Relaxed structures: P-6m2 MoP(0001) on Pa-3 RuS2(100)

10 cells of MoP(0001) on 3 of RuS2(100), with [10-10] along [010]; the film is strained by +4.4% and +0.4% in the plane and −1.4% along its normal. The learned potential PET-MAD placed the film on the substrate, for up to three pairs of terminations. DFT then relaxed up to 6 Å on each side of the interface, with the rest of the substrate held and the rest of the film rigid, and the same atoms of each slab alone.

The interface (40 Mo, 40 P, 48 Ru and 96 S atoms), relaxed in r2SCAN+rVV10:
224
Lattice="5.6178 0 0 0 16.8534 0 0 0 48" pbc="T T F"
S 4.988 0.564 7.194
S 3.441 3.375 7.198
S 4.988 6.182 7.194
S 3.441 8.993 7.198
S 4.988 11.799 7.194
S 3.441 14.611 7.198
Ru 5.586 2.696 7.896
Ru 2.845 5.503 7.898
Ru 5.586 8.313 7.896
Ru 2.845 11.121 7.898
Ru 5.586 13.931 7.896
Ru 2.845 16.738 7.898
S 2.179 2.099 8.401
S 0.631 4.908 8.402
S 2.179 7.717 8.401
S 0.631 10.526 8.402
S 2.179 13.334 8.401
S 0.631 16.144 8.402
S 4.995 2.156 9.966
S 3.435 4.965 9.969
S 4.995 7.774 9.966
S 3.435 10.583 9.969
S 4.995 13.392 9.966
S 3.435 16.201 9.969
Ru 2.824 2.804 10.609
Ru 5.607 5.613 10.609
Ru 2.824 8.422 10.609
Ru 5.607 11.231 10.609
Ru 2.824 14.04 10.609
Ru 5.607 16.849 10.609
S 2.17 0.631 11.25
S 0.641 3.44 11.248
S 2.17 6.249 11.25
S 0.641 9.058 11.248
S 2.17 11.867 11.25
S 0.641 14.675 11.248
S 4.989 0.629 12.792
S 3.438 3.438 12.792
S 4.989 6.247 12.792
S 3.438 9.055 12.792
S 4.989 11.864 12.792
S 3.438 14.673 12.792
Ru 2.809 0 13.421
Ru 0 2.809 13.421
Ru 2.809 5.618 13.421
Ru 0 8.427 13.421
Ru 2.809 11.236 13.421
Ru 0 14.044 13.421
S 2.18 2.18 14.05
S 0.629 4.989 14.05
S 2.18 7.798 14.05
S 0.629 10.607 14.05
S 2.18 13.416 14.05
S 0.629 16.225 14.05
S 4.989 2.18 15.601
S 3.438 4.989 15.601
S 4.989 7.798 15.601
S 3.438 10.607 15.601
S 4.989 13.416 15.601
S 3.438 16.225 15.601
Ru 0 0 16.23
Ru 2.809 2.809 16.23
Ru 0 5.618 16.23
Ru 2.809 8.427 16.23
Ru 0 11.236 16.23
Ru 2.809 14.044 16.23
S 2.18 0.629 16.859
S 0.629 3.438 16.859
S 2.18 6.247 16.859
S 0.629 9.055 16.859
S 2.18 11.864 16.859
S 0.629 14.673 16.859
S 4.989 0.629 18.41
S 3.438 3.438 18.41
S 4.989 6.247 18.41
S 3.438 9.055 18.41
S 4.989 11.864 18.41
S 3.438 14.673 18.41
Ru 2.809 0 19.039
Ru 0 2.809 19.039
Ru 2.809 5.618 19.039
Ru 0 8.427 19.039
Ru 2.809 11.236 19.039
Ru 0 14.044 19.039
S 2.18 2.18 19.668
S 0.629 4.989 19.668
S 2.18 7.798 19.668
S 0.629 10.607 19.668
S 2.18 13.416 19.668
S 0.629 16.225 19.668
S 4.989 2.18 21.219
S 3.438 4.989 21.219
S 4.989 7.798 21.219
S 3.438 10.607 21.219
S 4.989 13.416 21.219
S 3.438 16.225 21.219
Ru 0 0 21.848
Ru 2.809 2.809 21.848
Ru 0 5.618 21.848
Ru 2.809 8.427 21.848
Ru 0 11.236 21.848
Ru 2.809 14.044 21.848
S 2.18 0.629 22.477
S 0.629 3.438 22.477
S 2.18 6.247 22.477
S 0.629 9.055 22.477
S 2.18 11.864 22.477
S 0.629 14.673 22.477
S 4.973 0.633 24
S 3.437 3.449 23.994
S 5.006 6.251 24.024
S 3.434 9.049 24.048
S 4.991 11.851 24.045
S 3.443 14.668 24.026
Ru 5.601 2.802 24.633
Ru 2.834 5.614 24.644
Ru 2.805 16.846 24.646
Ru 5.616 8.418 24.672
Ru 2.811 11.221 24.683
Ru 5.615 14.034 24.66
S 2.161 2.191 25.242
S 0.655 4.986 25.279
S 2.179 7.79 25.32
S 0.629 10.597 25.328
S 2.188 13.409 25.296
S 0.613 16.227 25.251
S 4.882 2.158 26.768
S 3.521 4.954 26.761
S 4.983 7.767 26.82
S 3.441 10.571 26.879
S 4.976 13.404 26.859
S 3.466 16.219 26.851
Ru 2.794 2.831 27.416
Ru 5.568 0.062 27.454
Ru 5.614 5.657 27.532
Ru 2.884 14.119 27.533
Ru 2.943 8.424 27.629
Ru 5.508 11.292 27.584
S 2.059 0.788 27.918
S 0.712 14.839 27.975
S 0.614 3.517 28.052
S 2.253 6.239 28.199
S 2.126 12.053 28.158
S 0.675 9.201 28.294
Mo 4.408 2.27 29.818
Mo 1.463 4.57 29.899
Mo 4.061 6.073 29.851
Mo 4.318 9.474 29.853
Mo 4.106 12.586 29.85
Mo 4.254 16.045 29.864
Mo 1.195 0.774 30
Mo 1.333 7.613 29.978
Mo 1.319 10.945 30.008
Mo 1.42 14.145 29.992
P 3.407 4.167 31.214
P 3.276 0.791 31.343
P 0.56 2.618 31.378
P 0.38 5.981 31.442
P 3.292 7.721 31.359
P 3.267 10.995 31.41
P 0.388 12.612 31.436
P 3.335 14.342 31.4
P 0.462 15.905 31.405
P 0.446 9.275 31.523
Mo 4.211 2.528 32.936
Mo 1.428 4.255 32.946
Mo 1.399 0.841 32.983
Mo 4.161 5.921 32.971
Mo 1.399 7.607 33.008
Mo 4.164 9.327 33.004
Mo 1.386 10.968 33.021
Mo 4.181 12.662 33.004
Mo 1.392 14.304 33.001
Mo 4.193 16.016 32.995
P 3.286 0.863 34.539
P 0.48 2.55 34.522
P 3.294 4.214 34.516
P 0.458 5.904 34.532
P 0.483 16.023 34.546
P 3.291 7.603 34.556
P 0.472 9.282 34.576
P 3.275 10.981 34.583
P 0.468 12.657 34.566
P 3.282 14.35 34.569
Mo 1.387 0.859 36.11
Mo 4.196 2.544 36.11
Mo 1.387 4.229 36.11
Mo 4.196 5.915 36.11
Mo 1.387 7.6 36.11
Mo 4.196 9.285 36.11
Mo 1.387 10.971 36.11
Mo 4.196 12.656 36.11
Mo 1.387 14.341 36.11
Mo 4.196 16.027 36.11
P 3.274 0.858 37.68
P 0.465 2.544 37.68
P 3.274 4.229 37.68
P 0.465 5.914 37.68
P 3.274 7.6 37.68
P 0.465 9.285 37.68
P 3.274 10.97 37.68
P 0.465 12.656 37.68
P 3.274 14.341 37.68
P 0.465 16.026 37.68
Mo 1.388 0.853 39.256
Mo 4.197 2.538 39.256
Mo 1.388 4.223 39.256
Mo 4.197 5.909 39.256
Mo 1.388 7.594 39.256
Mo 4.197 9.279 39.256
Mo 1.388 10.964 39.256
Mo 4.197 12.65 39.256
Mo 1.388 14.335 39.256
Mo 4.197 16.02 39.256
P 3.278 0.85 40.796
P 0.469 2.535 40.796
P 3.278 4.221 40.796
P 0.469 5.906 40.796
P 3.278 7.591 40.796
P 0.469 9.277 40.796
P 3.278 10.962 40.796
P 0.469 12.647 40.796
P 3.278 14.333 40.796
P 0.469 16.018 40.796

The strained slab of P-6m2 MoP(0001) alone (40 Mo and 40 P atoms), relaxed in r2SCAN+rVV10:
80
Lattice="5.6178 0 0 0 16.8534 0 0 0 24" pbc="T T F"
Mo 1.424 0.898 6.634
Mo 4.234 2.586 6.635
Mo 1.424 4.274 6.633
Mo 4.233 5.959 6.635
Mo 1.424 7.64 6.636
Mo 4.233 9.324 6.634
Mo 1.425 11.013 6.632
Mo 4.233 12.701 6.634
Mo 1.424 14.386 6.636
Mo 4.233 16.067 6.635
P 3.332 0.9 7.991
P 0.526 2.586 7.99
P 3.332 4.272 7.991
P 0.522 5.956 7.994
P 3.332 7.642 7.994
P 0.524 9.328 7.99
P 3.333 11.013 7.989
P 0.524 12.698 7.99
P 3.332 14.383 7.994
P 0.522 16.07 7.994
Mo 4.245 2.586 9.648
Mo 1.435 7.643 9.65
Mo 4.245 9.328 9.65
Mo 1.436 11.013 9.65
Mo 4.245 12.697 9.649
Mo 1.435 14.383 9.65
Mo 1.436 0.901 9.65
Mo 1.436 4.271 9.65
Mo 4.244 5.957 9.651
Mo 4.244 16.069 9.651
P 3.329 0.901 11.198
P 0.519 2.586 11.198
P 3.329 4.271 11.198
P 0.521 5.957 11.198
P 3.329 7.643 11.198
P 0.52 9.328 11.198
P 3.329 11.013 11.198
P 0.52 12.698 11.198
P 3.329 14.383 11.198
P 0.521 16.069 11.198
Mo 1.434 0.901 12.771
Mo 4.243 2.586 12.771
Mo 1.434 4.272 12.771
Mo 4.243 5.957 12.771
Mo 1.434 7.642 12.771
Mo 4.243 9.328 12.771
Mo 1.434 11.013 12.771
Mo 4.243 12.698 12.771
Mo 1.434 14.384 12.771
Mo 4.243 16.069 12.771
P 3.321 0.901 14.341
P 0.512 2.586 14.341
P 3.321 4.271 14.341
P 0.512 5.957 14.341
P 3.321 7.642 14.341
P 0.512 9.327 14.341
P 3.321 11.013 14.341
P 0.512 12.698 14.341
P 3.321 14.383 14.341
P 0.512 16.069 14.341
Mo 1.435 0.895 15.917
Mo 4.244 2.58 15.917
Mo 1.435 4.266 15.917
Mo 4.244 5.951 15.917
Mo 1.435 7.636 15.917
Mo 4.244 9.322 15.917
Mo 1.435 11.007 15.917
Mo 4.244 12.692 15.917
Mo 1.435 14.377 15.917
Mo 4.244 16.063 15.917
P 3.325 0.892 17.456
P 0.516 2.578 17.456
P 3.325 4.263 17.456
P 0.516 5.948 17.456
P 3.325 7.634 17.456
P 0.516 9.319 17.456
P 3.325 11.004 17.456
P 0.516 12.69 17.456
P 3.325 14.375 17.456
P 0.516 16.06 17.456
